Computed properties of LaRuPtSi2 (P4/nmm)

This crystal was built from LaIrPtSi2 (P4/nmm; itself a constructed crystal) by replacing Ir by Ru.

How was it computed?
Structure relaxed by r2SCAN in our DFT code. Relaxed separately: the hybrid HSE06 (our DFT code), PBEsol (our DFT code) and the machine-learned potential SevenNet-l3i5.

Computing times, on virtual CPUs of a shared Intel Xeon server
Method | k-points | One run
r2SCAN (our DFT code) | 8×8×3 | 4.1 min on 1 CPU
PBEsol (our DFT code) | 8×8×3 | 1.7 min on 1 CPU
r2SCAN+rVV10 (our DFT code) | 8×8×3 | 82 s on 1 CPU
HSE06 (our DFT code) | 8×8×3 | 1.8 min on 6 CPUs
HSE03 (our DFT code) | 8×8×3 | 1.7 min on 6 CPUs
SevenNet-l3i5 | n/a | 1.3 s on 1 CPU
PBEsol+DMFT (w2dynamics) | 8×8×4 | not given
One run is the wall time to compute the 10-atom cell from scratch, at fixed geometry with those k-points, plus any analysis of its bands, orbitals and charges, which differs between methods. DMFT's k-points and times are for primitive cells, which can have fewer atoms, and one run covers its bands and all the iterations of its loop.

HSE06 tends to make a metal's bands too wide and its moments too large, so a GGA is often nearer to measurement. The density of states is a broadened average over interpolated bands, and can be 20% or more from the value at the Fermi level itself.

Where are the atoms?
The crystal is tetragonal (P4/nmm). Its primitive cell in extended XYZ format, in Å:
10
Lattice="4.2932 0 0 0 4.2932 0 0 0 9.7095" pbc="T T T"
Si 0 0 4.855
Si 2.147 2.147 4.855
Si 2.147 0 8.616
Si 0 2.147 1.094
La 2.147 0 2.412
La 0 2.147 7.298
Ru 0 0 0
Ru 2.147 2.147 0
Pt 2.147 0 6.049
Pt 0 2.147 3.66

What does the calculation predict?
Property | r2SCAN | HSE06 | PBEsol | SevenNet-l3i5
Formation energy (eV/atom) | −1.076 | −1.165 | −1.042 | −1.023
Volume per atom (Å³) | 17.90 | 17.68 | 17.50 | 18.13
Bulk modulus (GPa) | 151 | n/a | 159 | 145
Density of states at E_F (states/eV per atom) | 0.41 | 0.31 | 0.43 | n/a
Shear modulus (GPa) | 68 | n/a | 67 | 44
Debye temperature from elasticity (K) | 346 | n/a | 343 | 282
Highest phonon at Γ (cm⁻¹) | n/a | n/a | 373 | 336

It has no band gap in r2SCAN, and the states at the Fermi level are mainly Si p, La d and Ru d. It has none in HSE06 or HSE03 either. VdW-DF2 in the program VASP disagrees on the volume per atom, giving 19.54 Å³. Dynamical mean-field theory (PBEsol+DMFT in w2dynamics; U = 4.7 eV and J = 0.62 eV on Ru d; no 4f states) describes the paramagnet at 600 K. Such results depend on U and J. The paramagnet is a Fermi liquid. It has a mass enhancement of 1.0 and no large unscreened d moment.

What is known of its stability?
At 0 K, PBEsol finds no imaginary vibration at the zone centre.